Relaxed structures: Pnma NiSi(111) on R-3c InF3(10-14)

2 cells of NiSi(111) on 2 of InF3(10-14), with [10-1] along [20-2-1]; the film is strained by +4.7% and −1.9% in the plane and −0.7% along its normal. The learned potential PET-MAD placed the film on the substrate, for up to three pairs of terminations. DFT then relaxed up to 6 Å on each side of the interface, with the rest of the substrate held and the rest of the film rigid, and the same atoms of each slab alone.

The interface (84 F, 28 In, 40 Ni and 40 Si atoms), relaxed in r2SCAN+rVV10:
192
Lattice="0 7.6715 0 -10.1654 0 0 0 0 44.8" pbc="T T F"
F -9.049 3.408 6.549
F -3.967 3.408 6.549
F -6.212 7.295 6.587
F -1.129 7.295 6.587
In -10.1 2.79 8.054
In -5.017 2.79 8.054
In -5.146 6.635 8.064
In -0.064 6.635 8.064
F -9.338 0.858 8.183
F -4.255 0.858 8.183
F -5.893 4.696 8.158
F -0.81 4.696 8.158
F -6.725 2.084 8.972
F -1.642 2.084 8.972
F -8.516 5.92 8.971
F -3.433 5.92 8.971
F -9.233 3.143 9.908
F -4.15 3.143 9.908
F -6.007 6.971 9.923
F -0.924 6.971 9.923
F -8.415 0.426 10.9
F -3.332 0.426 10.9
In -7.598 2.33 10.876
In -2.516 2.33 10.876
F -6.835 4.262 10.894
F -1.752 4.262 10.894
In -7.652 6.166 10.879
In -2.569 6.166 10.879
F -5.92 1.588 11.821
F -0.838 1.588 11.821
F -9.328 5.421 11.821
F -4.245 5.421 11.821
F -8.492 2.641 12.734
F -3.409 2.641 12.734
F -6.756 6.476 12.734
F -1.673 6.476 12.734
In -5.083 1.873 13.702
In 0 1.873 13.702
F -5.888 3.791 13.702
F -0.806 3.791 13.702
In -5.083 5.709 13.702
In 0 5.709 13.702
F -9.36 7.627 13.702
F -4.277 7.627 13.702
F -6.756 1.105 14.67
F -1.673 1.105 14.67
F -8.492 4.941 14.67
F -3.409 4.941 14.67
F -9.297 2.172 15.569
F -4.215 2.172 15.569
F -5.951 6.008 15.569
F -0.868 6.008 15.569
In -7.624 1.405 16.537
In -2.541 1.405 16.537
F -6.819 3.323 16.537
F -1.736 3.323 16.537
In -7.624 5.24 16.537
In -2.541 5.24 16.537
F -8.43 7.158 16.537
F -3.347 7.158 16.537
F -5.951 0.637 17.505
F -0.868 0.637 17.505
F -9.297 4.473 17.505
F -4.215 4.473 17.505
F -8.492 1.704 18.404
F -3.409 1.704 18.404
F -6.756 5.54 18.404
F -1.673 5.54 18.404
In -5.083 0.936 19.372
In 0 0.936 19.372
F -5.888 2.854 19.372
F -0.806 2.854 19.372
In -5.083 4.772 19.372
In 0 4.772 19.372
F -9.36 6.69 19.372
F -4.277 6.69 19.372
F -6.756 0.169 20.34
F -1.673 0.169 20.34
F -8.492 4.004 20.34
F -3.409 4.004 20.34
F -6.095 5.228 21.147
F -0.83 4.96 21.247
F -9.181 1.129 21.259
F -4.375 1.185 21.295
F -1.896 2.381 21.988
F -3.434 6.214 21.993
F -6.725 2.627 22.102
In -2.624 0.463 22.171
In -7.32 0.688 22.213
In -2.571 4.345 22.246
In -7.697 4.466 22.211
F -8.477 6.486 22.566
F -1.119 6.877 22.952
F -4.19 3.538 23.247
F -9.222 3.618 23.289
F -5.878 7.389 23.298
F -8.27 1.059 24.018
F -6.694 4.845 23.954
F -3.264 0.694 24.092
F -0.635 1.515 24.113
F -1.574 4.384 24.066
In -9.784 7.372 24.197
F -5.68 1.902 24.75
F -4.094 5.752 24.679
In -0.09 3.325 25.138
In -5.175 3.92 25.074
F -9.479 5.585 25.109
In -4.91 7.616 25.194
F -7.702 3.245 25.807
F -7.447 7.097 25.801
F -2.908 2.891 25.905
F -0.479 0.075 26.179
Ni -4.06 1.286 27.204
Ni -9.153 5.271 27.172
Si -2.454 3.185 27.503
Si -7.979 3.42 27.454
Si -7.524 7.013 27.473
Si -5.359 4.456 27.628
Ni -0.15 2.943 27.698
Si -0.27 0.685 27.758
Ni -5.191 6.754 27.834
Si -2.915 7.27 27.86
Si -6.012 1.319 28.213
Ni -8.281 1.353 28.206
Ni -3.181 5.154 28.235
Si -0.901 5.16 28.212
Ni -7.218 5.197 28.837
Ni -2.104 1.445 28.958
Ni -4.285 2.932 28.988
Ni -9.371 6.812 29.011
Si -0.443 3.194 29.929
Si -5.577 7.023 29.981
Ni -8.314 3.029 30.167
Ni -3.279 6.846 30.17
Si -6.025 3.847 30.267
Si -0.946 7.665 30.327
Si -8.494 0.757 30.386
Si -3.436 4.562 30.382
Ni -6.195 1.572 30.506
Ni -1.124 5.388 30.503
Si -8.925 5.201 30.616
Si -3.849 1.378 30.65
Ni -2.171 2.998 31.414
Ni -7.28 6.824 31.433
Ni -0.002 1.659 31.689
Ni -5.092 5.48 31.689
Si -8.453 3.305 32.397
Si -3.37 7.141 32.397
Ni -6.161 3.128 32.609
Ni -1.078 6.963 32.609
Si -6.314 0.85 32.749
Si -1.231 4.686 32.749
Si -8.92 0.13 32.825
Si -3.838 3.965 32.825
Ni -3.994 1.689 32.966
Ni -9.077 5.525 32.966
Si -1.701 1.51 33.178
Si -6.784 5.346 33.178
Ni -10.164 3.132 33.857
Ni -5.082 6.968 33.857
Ni -7.978 1.774 34.139
Ni -2.895 5.609 34.139
Si -6.292 3.418 34.871
Si -1.21 7.254 34.871
Ni -3.985 3.245 35.082
Ni -9.067 7.081 35.082
Si -6.777 0.161 35.206
Si -4.226 0.991 35.222
Si -1.695 3.997 35.206
Si -9.309 4.827 35.222
Ni -1.87 1.749 35.45
Ni -6.952 5.585 35.45
Si -9.719 1.593 35.603
Si -4.636 5.429 35.603
Ni -8.086 3.276 36.275
Ni -3.003 7.112 36.275
Ni -5.987 1.805 36.528
Ni -0.904 5.641 36.528
Si -4.337 3.482 37.413
Ni -2.035 3.455 37.43
Si -9.42 7.318 37.413
Ni -7.118 7.291 37.43
Si -4.772 0.224 37.667
Ni -0.11 1.811 37.748
Si -9.854 4.059 37.667
Ni -5.193 5.647 37.748
Si -2.514 1.295 37.8
Si -7.597 5.13 37.8
Si -7.936 1.686 37.985
Si -2.853 5.521 37.985
Ni -6.407 3.372 38.289
Ni -1.324 7.208 38.289

The strained slab of Pnma NiSi(111) alone (40 Ni and 40 Si atoms), relaxed in r2SCAN+rVV10:
80
Lattice="0 7.6715 0 -10.1654 0 0 0 0 25.6" pbc="T T F"
Ni -3.8 1.418 7.232
Ni -8.883 5.254 7.232
Si -2.281 3.118 7.545
Si -7.364 6.953 7.545
Si -0.34 0.668 7.835
Si -7.758 3.477 7.799
Si -5.423 4.504 7.835
Si -2.675 7.313 7.799
Ni -10.131 2.916 7.86
Ni -5.048 6.752 7.86
Si -5.854 1.274 8.148
Si -0.771 5.109 8.148
Ni -8.165 1.31 8.157
Ni -3.082 5.146 8.157
Ni -4.223 2.961 9.026
Ni -9.305 6.797 9.026
Ni -2.078 1.52 9.253
Ni -7.161 5.356 9.253
Si -0.433 3.193 9.993
Si -5.516 7.029 9.993
Ni -8.288 3.022 10.151
Ni -3.205 6.858 10.151
Si -8.459 0.763 10.358
Si -5.949 3.811 10.352
Si -3.376 4.599 10.358
Si -0.866 7.646 10.352
Ni -6.151 1.55 10.492
Ni -1.069 5.386 10.492
Si -3.848 1.364 10.699
Si -8.93 5.2 10.699
Ni -2.172 3.014 11.462
Ni -7.255 6.85 11.462
Ni -10.142 1.656 11.716
Ni -5.059 5.492 11.716
Si -8.444 3.294 12.414
Si -3.361 7.13 12.414
Ni -6.152 3.116 12.626
Ni -1.07 6.952 12.626
Si -8.912 0.118 12.843
Si -6.305 0.839 12.767
Si -3.829 3.954 12.843
Si -1.222 4.675 12.767
Ni -3.986 1.678 12.983
Ni -9.068 5.513 12.983
Si -1.693 1.499 13.195
Si -6.776 5.335 13.195
Ni -10.156 3.121 13.875
Ni -5.073 6.956 13.875
Ni -7.969 1.762 14.157
Ni -2.887 5.598 14.157
Si -6.284 3.407 14.889
Si -1.201 7.242 14.889
Ni -3.976 3.233 15.1
Ni -9.059 7.069 15.1
Si -6.769 0.15 15.224
Si -4.218 0.98 15.239
Si -1.686 3.985 15.224
Si -9.3 4.815 15.239
Ni -1.861 1.738 15.467
Ni -6.944 5.573 15.467
Si -9.71 1.582 15.621
Si -4.627 5.418 15.621
Ni -8.078 3.265 16.293
Ni -2.995 7.101 16.293
Ni -5.978 1.794 16.545
Ni -0.895 5.63 16.545
Ni -2.027 3.444 17.447
Si -4.329 3.471 17.43
Si -9.411 7.307 17.43
Ni -7.109 7.279 17.447
Si -4.763 0.212 17.685
Si -9.846 4.048 17.685
Si -2.506 1.284 17.817
Ni -0.102 1.8 17.765
Si -7.588 5.119 17.817
Ni -5.185 5.636 17.765
Si -7.927 1.674 18.002
Si -2.845 5.51 18.002
Ni -6.399 3.361 18.306
Ni -1.316 7.197 18.306

The interface (84 F, 28 In, 40 Ni and 40 Si atoms), relaxed in r2SCAN+rVV10:
192
Lattice="0 7.6715 0 -10.1654 0 0 0 0 46.08" pbc="T T F"
F -9.049 3.408 7.043
F -3.967 3.408 7.043
F -6.212 7.295 7.081
F -1.129 7.295 7.081
In -10.1 2.79 8.548
In -5.017 2.79 8.548
In -5.146 6.635 8.559
In -0.064 6.635 8.559
F -9.338 0.858 8.677
F -4.255 0.858 8.677
F -5.893 4.696 8.652
F -0.81 4.696 8.652
F -6.725 2.084 9.466
F -1.642 2.084 9.466
F -8.516 5.92 9.465
F -3.433 5.92 9.465
F -9.233 3.143 10.402
F -4.15 3.143 10.402
F -6.007 6.971 10.417
F -0.924 6.971 10.417
F -8.415 0.426 11.394
F -3.332 0.426 11.394
In -7.598 2.33 11.371
In -2.516 2.33 11.371
F -6.835 4.262 11.388
F -1.752 4.262 11.388
In -7.652 6.166 11.373
In -2.569 6.166 11.373
F -5.92 1.588 12.315
F -0.838 1.588 12.315
F -9.328 5.421 12.315
F -4.245 5.421 12.315
F -8.492 2.641 13.229
F -3.409 2.641 13.229
F -6.756 6.476 13.229
F -1.673 6.476 13.229
In -5.083 1.873 14.197
In 0 1.873 14.197
F -5.888 3.791 14.197
F -0.806 3.791 14.197
In -5.083 5.709 14.197
In 0 5.709 14.197
F -9.36 7.627 14.197
F -4.277 7.627 14.197
F -6.756 1.105 15.165
F -1.673 1.105 15.165
F -8.492 4.941 15.165
F -3.409 4.941 15.165
F -9.297 2.172 16.063
F -4.215 2.172 16.063
F -5.951 6.008 16.063
F -0.868 6.008 16.063
In -7.624 1.405 17.032
In -2.541 1.405 17.032
F -6.819 3.323 17.032
F -1.736 3.323 17.032
In -7.624 5.24 17.032
In -2.541 5.24 17.032
F -8.43 7.158 17.032
F -3.347 7.158 17.032
F -5.951 0.637 17.999
F -0.868 0.637 17.999
F -9.297 4.473 17.999
F -4.215 4.473 17.999
F -8.492 1.704 18.898
F -3.409 1.704 18.898
F -6.756 5.54 18.898
F -1.673 5.54 18.898
In -5.083 0.936 19.866
In 0 0.936 19.866
F -5.888 2.854 19.866
F -0.806 2.854 19.866
In -5.083 4.772 19.866
In 0 4.772 19.866
F -9.36 6.69 19.866
F -4.277 6.69 19.866
F -6.756 0.169 20.834
F -1.673 0.169 20.834
F -8.492 4.004 20.834
F -3.409 4.004 20.834
F -9.317 1.192 21.739
F -4.221 1.258 21.712
F -0.908 5.083 21.714
F -5.881 5.035 21.763
F -6.816 2.408 22.531
F -8.339 6.235 22.532
In -7.586 0.488 22.683
In -2.529 0.532 22.681
F -1.811 2.474 22.667
In -7.593 4.327 22.706
In -2.607 4.382 22.702
F -3.386 6.301 22.716
F -9.155 3.479 23.749
F -5.984 7.32 23.813
F -1.074 7.367 23.877
F -4.162 3.812 24.002
F -3.61 1.018 24.384
F -8.534 0.689 24.469
F -1.639 4.779 24.487
F -6.702 4.712 24.599
F -9.298 5.794 25.02
F -6.288 2.04 25.065
F -0.662 1.95 25.191
In -0.045 3.925 25.498
In -5.165 0.337 25.57
In -10.107 7.642 25.605
In -5.281 3.722 25.75
F -4.072 5.954 26.265
F -8.75 2.276 26.454
F -2.311 3.296 26.487
F -7.184 7.12 26.463
F -2.385 0.604 26.574
Si -9.621 5.028 27.934
Si -3.907 5.545 27.918
Si -9.042 1.737 27.998
Si -1.917 0.358 28.115
Si -4.921 1.063 28.075
Si -2.406 3.516 28.126
Si -7.425 7.397 28.119
Ni -4.834 3.519 28.238
Si -7.192 4.403 28.175
Ni -1.627 5.769 28.247
Ni -9.847 7.35 28.224
Ni -6.859 2.119 28.346
Ni -0.846 2.014 29.185
Ni -5.889 5.916 29.208
Ni -3.708 7.274 29.395
Ni -8.803 3.402 29.529
Si -2.041 5.505 30.34
Ni -9.914 5.716 30.311
Si -7.131 1.687 30.408
Ni -4.824 1.904 30.351
Si -10.091 0.319 30.527
Si -5.029 4.165 30.505
Si -2.498 1.122 30.599
Si -7.558 4.956 30.636
Ni -2.743 3.372 30.779
Ni -7.808 7.202 30.759
Si -0.426 3.529 30.927
Si -5.482 7.393 30.928
Ni -8.907 1.916 31.73
Ni -3.825 5.762 31.667
Ni -6.681 3.286 31.988
Ni -1.603 7.117 31.956
Si -4.965 1.621 32.637
Si -10.056 5.459 32.621
Ni -2.688 1.813 32.872
Ni -7.771 5.649 32.872
Si -7.923 0.255 33.012
Si -2.841 4.091 33.012
Si -0.365 0.976 33.088
Si -5.448 4.811 33.088
Ni -0.521 3.252 33.229
Ni -5.604 7.088 33.229
Si -8.394 3.431 33.441
Si -3.311 7.266 33.441
Ni -6.693 1.807 34.117
Ni -1.61 5.643 34.117
Ni -4.491 3.16 34.408
Ni -9.574 6.996 34.408
Si -2.826 1.519 35.142
Si -7.909 5.355 35.142
Ni -0.515 1.708 35.336
Ni -5.598 5.543 35.336
Si -5.787 0.148 35.5
Si -8.379 0.933 35.495
Si -0.704 3.984 35.5
Si -3.296 4.769 35.495
Ni -8.542 3.183 35.701
Ni -3.459 7.018 35.701
Si -6.228 3.326 35.842
Si -1.145 7.162 35.842
Ni -4.554 1.652 36.66
Ni -9.637 5.488 36.66
Ni -2.45 3.122 36.762
Ni -7.533 6.958 36.762
Si -0.719 1.348 37.6
Si -5.802 5.184 37.6
Ni -8.578 1.513 37.724
Ni -3.495 5.349 37.724
Si -6.332 0.801 38.021
Ni -6.562 3.055 38.025
Si -8.822 3.742 38.038
Si -1.249 4.637 38.021
Ni -1.48 6.89 38.025
Si -3.739 7.578 38.038
Si -4.242 3.274 38.344
Si -9.325 7.11 38.344
Ni -2.665 1.685 38.696
Ni -7.747 5.52 38.696
Ni -0.398 2.915 39.098
Ni -5.481 6.75 39.098

The strained slab of Pnma NiSi(111) alone (40 Ni and 40 Si atoms), relaxed in r2SCAN+rVV10:
80
Lattice="0 7.6715 0 -10.1654 0 0 0 0 25.6" pbc="T T F"
Si -1.935 0.433 7.297
Si -8.778 1.727 7.26
Si -7.018 4.268 7.297
Si -3.695 5.563 7.26
Si -4.328 1.35 7.401
Ni -6.55 2.038 7.388
Si -9.411 5.186 7.402
Ni -1.467 5.873 7.388
Ni -4.561 3.57 7.701
Si -2.187 3.64 7.659
Ni -9.644 7.405 7.701
Si -7.27 7.475 7.659
Ni -0.68 2.011 8.388
Ni -5.763 5.846 8.388
Ni -8.713 3.426 8.802
Ni -3.631 7.262 8.802
Si -7.052 1.735 9.519
Si -1.969 5.571 9.519
Ni -4.752 1.932 9.708
Ni -9.835 5.768 9.708
Si -10.044 0.374 9.843
Si -2.393 1.167 9.819
Si -4.961 4.21 9.843
Si -7.475 5.003 9.819
Ni -2.674 3.42 10.006
Ni -7.756 7.256 10.006
Si -0.354 3.564 10.176
Si -5.437 7.399 10.176
Ni -8.823 1.94 10.971
Ni -3.74 5.775 10.971
Ni -6.634 3.305 11.203
Ni -1.552 7.141 11.203
Si -4.922 1.63 11.933
Si -10.005 5.465 11.933
Ni -2.643 1.842 12.125
Ni -7.725 5.677 12.125
Si -7.878 0.283 12.265
Si -0.319 1.004 12.341
Si -2.795 4.119 12.265
Si -5.402 4.84 12.341
Ni -0.476 3.28 12.482
Ni -5.558 7.116 12.482
Si -8.348 3.459 12.694
Si -3.266 7.295 12.694
Ni -6.647 1.836 13.37
Ni -1.565 5.671 13.37
Ni -4.446 3.188 13.662
Ni -9.528 7.024 13.662
Si -2.78 1.548 14.395
Si -7.863 5.383 14.395
Ni -0.47 1.736 14.59
Ni -5.553 5.572 14.59
Si -8.333 0.961 14.749
Si -3.251 4.797 14.749
Si -5.741 0.176 14.753
Si -0.658 4.012 14.753
Ni -8.496 3.211 14.955
Ni -3.413 7.047 14.955
Si -6.183 3.354 15.096
Si -1.1 7.19 15.096
Ni -4.509 1.681 15.913
Ni -9.591 5.516 15.913
Ni -2.404 3.15 16.015
Ni -7.487 6.986 16.015
Si -0.674 1.376 16.854
Si -5.756 5.212 16.854
Ni -8.532 1.542 16.978
Ni -3.449 5.377 16.978
Si -6.286 0.829 17.274
Ni -6.517 3.083 17.279
Si -8.776 3.77 17.292
Si -1.203 4.665 17.274
Ni -1.434 6.919 17.279
Si -3.693 7.606 17.292
Si -4.197 3.303 17.597
Si -9.28 7.138 17.597
Ni -2.619 1.713 17.949
Ni -7.702 5.549 17.949
Ni -0.352 2.943 18.351
Ni -5.435 6.779 18.351

The interface (84 F, 28 In, 40 Ni and 40 Si atoms), relaxed in r2SCAN+rVV10:
192
Lattice="0 7.6715 0 -10.1654 0 0 0 0 46.08" pbc="T T F"
F -9.049 3.408 7.079
F -3.967 3.408 7.079
F -6.212 7.295 7.116
F -1.129 7.295 7.116
In -10.1 2.79 8.583
In -5.017 2.79 8.583
In -5.146 6.635 8.594
In -0.064 6.635 8.594
F -9.338 0.858 8.713
F -4.255 0.858 8.713
F -5.893 4.696 8.688
F -0.81 4.696 8.688
F -6.725 2.084 9.501
F -1.642 2.084 9.501
F -8.516 5.92 9.5
F -3.433 5.92 9.5
F -9.233 3.143 10.438
F -4.15 3.143 10.438
F -6.007 6.971 10.453
F -0.924 6.971 10.453
F -8.415 0.426 11.43
F -3.332 0.426 11.43
In -7.598 2.33 11.406
In -2.516 2.33 11.406
F -6.835 4.262 11.424
F -1.752 4.262 11.424
In -7.652 6.166 11.408
In -2.569 6.166 11.408
F -5.92 1.588 12.351
F -0.838 1.588 12.351
F -9.328 5.421 12.351
F -4.245 5.421 12.351
F -8.492 2.641 13.264
F -3.409 2.641 13.264
F -6.756 6.476 13.264
F -1.673 6.476 13.264
In -5.083 1.873 14.232
In 0 1.873 14.232
F -5.888 3.791 14.232
F -0.806 3.791 14.232
In -5.083 5.709 14.232
In 0 5.709 14.232
F -9.36 7.627 14.232
F -4.277 7.627 14.232
F -6.756 1.105 15.2
F -1.673 1.105 15.2
F -8.492 4.941 15.2
F -3.409 4.941 15.2
F -9.297 2.172 16.099
F -4.215 2.172 16.099
F -5.951 6.008 16.099
F -0.868 6.008 16.099
In -7.624 1.405 17.067
In -2.541 1.405 17.067
F -6.819 3.323 17.067
F -1.736 3.323 17.067
In -7.624 5.24 17.067
In -2.541 5.24 17.067
F -8.43 7.158 17.067
F -3.347 7.158 17.067
F -5.951 0.637 18.035
F -0.868 0.637 18.035
F -9.297 4.473 18.035
F -4.215 4.473 18.035
F -8.492 1.704 18.933
F -3.409 1.704 18.933
F -6.756 5.54 18.933
F -1.673 5.54 18.933
In -5.083 0.936 19.901
In 0 0.936 19.901
F -5.888 2.854 19.901
F -0.806 2.854 19.901
In -5.083 4.772 19.901
In 0 4.772 19.901
F -9.36 6.69 19.901
F -4.277 6.69 19.901
F -6.756 0.169 20.869
F -1.673 0.169 20.869
F -8.492 4.004 20.869
F -3.409 4.004 20.869
F -9.224 1.259 21.724
F -6.044 5.102 21.711
F -4.249 1.153 21.789
F -0.781 5.05 21.79
F -1.747 2.354 22.571
In -7.527 0.542 22.728
In -2.48 4.285 22.696
F -3.312 6.195 22.706
In -2.536 0.448 22.762
F -6.823 2.5 22.758
In -7.719 4.372 22.758
F -8.407 6.332 22.831
F -4.193 3.489 23.585
F -0.826 7.331 23.667
F -6.005 7.595 24.008
F -9.2 3.835 24.123
F -8.509 1.1 24.441
F -6.586 4.85 24.426
F -3.458 0.724 24.606
F -1.694 4.606 24.552
F -1.081 1.926 25.139
In -10.063 0.225 25.442
In -5.005 3.987 25.396
F -4.126 5.809 25.611
In -4.999 0.034 25.856
In -0.273 3.709 25.877
F -6.137 2.42 26.023
F -3.39 3.099 26.326
F -8.608 6.634 26.268
F -1.215 6.741 26.484
F -9.462 1.656 26.897
F -6.433 4.939 26.996
Ni -5.707 1.471 27.777
Ni -0.583 5.359 27.772
Ni -3.285 2.743 28.21
Ni -8.414 6.599 28.223
Si -6.757 4.958 28.652
Si -1.8 1.142 28.774
Ni -9.671 1.47 28.933
Si -4.726 7.521 28.923
Si -7.399 0.696 29.031
Si -9.806 3.767 28.979
Si -2.277 4.56 28.996
Ni -4.477 5.264 29.125
Ni -2.49 6.775 29.337
Ni -7.523 2.934 29.359
Si -5.196 3.049 29.386
Si -0.13 6.894 29.411
Ni -3.574 1.385 30.23
Ni -8.58 5.196 30.224
Ni -1.423 2.842 30.308
Ni -6.491 6.635 30.274
Si -9.882 1.143 31.124
Si -4.805 4.926 31.242
Ni -2.51 5.114 31.342
Ni -7.578 1.279 31.353
Si -5.27 0.451 31.518
Si -7.754 3.543 31.542
Si -0.172 4.333 31.523
Si -2.674 7.384 31.521
Ni -5.469 2.732 31.669
Ni -0.366 6.609 31.686
Si -3.141 2.936 31.889
Si -8.214 6.785 31.867
Ni -1.452 1.308 32.602
Ni -6.554 5.159 32.618
Ni -9.422 2.652 32.887
Ni -4.332 6.49 32.913
Si -7.713 1.013 33.596
Si -2.63 4.849 33.596
Ni -5.421 1.191 33.808
Ni -0.339 5.027 33.808
Si -5.574 3.468 33.949
Si -0.491 7.304 33.949
Si -3.098 0.353 34.025
Si -8.181 4.189 34.025
Ni -3.254 2.63 34.165
Ni -8.337 6.465 34.165
Si -0.962 2.808 34.377
Si -6.044 6.644 34.377
Ni -9.419 1.17 35.082
Ni -4.337 5.005 35.082
Ni -7.237 2.542 35.323
Ni -2.154 6.378 35.323
Si -5.54 0.924 36.091
Si -0.458 4.76 36.091
Ni -3.228 1.084 36.234
Ni -8.311 4.92 36.234
Si -0.944 0.281 36.456
Si -3.491 3.317 36.453
Si -6.027 4.117 36.456
Si -8.574 7.153 36.453
Ni -1.105 2.558 36.638
Ni -6.188 6.393 36.638
Si -8.982 2.765 36.771
Si -3.899 6.601 36.771
Ni -7.326 1.05 37.473
Ni -2.243 4.886 37.473
Ni -5.2 2.475 37.882
Ni -0.118 6.311 37.882
Si -3.607 0.883 38.574
Si -8.69 4.718 38.574
Ni -1.248 0.897 38.66
Ni -6.331 4.733 38.66
Si -9.025 0.244 38.935
Ni -9.485 2.51 38.933
Si -1.622 3.108 38.92
Si -3.943 4.08 38.935
Ni -4.402 6.346 38.933
Si -6.705 6.944 38.92
Si -7.238 2.724 39.044
Si -2.155 6.56 39.044

The strained slab of Pnma NiSi(111) alone (40 Ni and 40 Si atoms), relaxed in r2SCAN+rVV10:
80
Lattice="0 7.6715 0 -10.1654 0 0 0 0 25.6" pbc="T T F"
Ni -5.521 1.58 7.24
Ni -0.439 5.416 7.24
Ni -3.242 2.79 7.638
Ni -8.325 6.626 7.637
Si -1.663 1.187 7.998
Si -6.746 5.023 7.998
Si -7.277 0.754 8.272
Ni -9.525 1.434 8.348
Si -9.733 3.677 8.253
Si -2.194 4.59 8.272
Ni -4.442 5.27 8.348
Si -4.651 7.513 8.253
Ni -7.506 2.98 8.614
Ni -2.423 6.815 8.614
Si -5.184 3.138 8.73
Si -0.101 6.974 8.73
Ni -3.478 1.356 9.556
Ni -8.561 5.192 9.556
Ni -1.355 2.828 9.659
Ni -6.437 6.663 9.66
Si -9.857 1.139 10.504
Si -4.775 4.975 10.504
Ni -7.548 1.284 10.624
Ni -2.465 5.12 10.624
Si -5.211 0.484 10.835
Si -7.692 3.544 10.831
Si -0.128 4.32 10.835
Si -2.61 7.379 10.831
Ni -5.394 2.752 10.994
Ni -0.311 6.588 10.994
Si -3.083 2.948 11.195
Si -8.165 6.784 11.195
Ni -1.418 1.313 11.944
Ni -6.5 5.148 11.944
Ni -9.368 2.657 12.212
Ni -4.285 6.493 12.212
Si -7.667 1.018 12.907
Si -2.584 4.854 12.907
Ni -5.375 1.196 13.119
Ni -0.292 5.032 13.119
Si -3.052 0.358 13.335
Si -5.528 3.473 13.259
Si -8.134 4.194 13.335
Si -0.445 7.309 13.259
Ni -3.208 2.635 13.476
Ni -8.291 6.47 13.476
Si -0.915 2.813 13.688
Si -5.998 6.649 13.688
Ni -9.373 1.175 14.392
Ni -4.29 5.01 14.392
Ni -7.191 2.547 14.633
Ni -2.108 6.383 14.633
Si -5.494 0.929 15.401
Si -0.412 4.765 15.401
Ni -3.182 1.089 15.545
Ni -8.265 4.925 15.545
Si -0.898 0.286 15.766
Si -3.445 3.322 15.764
Si -5.98 4.122 15.766
Si -8.528 7.157 15.764
Ni -1.059 2.562 15.948
Ni -6.142 6.398 15.948
Si -8.935 2.77 16.082
Si -3.853 6.606 16.082
Ni -7.279 1.055 16.783
Ni -2.197 4.891 16.783
Ni -5.154 2.48 17.192
Ni -0.071 6.316 17.192
Si -3.561 0.888 17.884
Si -8.643 4.723 17.884
Ni -1.202 0.902 17.97
Ni -6.285 4.738 17.97
Si -8.979 0.249 18.246
Ni -9.438 2.515 18.244
Si -1.576 3.113 18.23
Si -3.897 4.085 18.246
Ni -4.356 6.351 18.244
Si -6.658 6.948 18.23
Si -7.192 2.729 18.354
Si -2.109 6.565 18.354
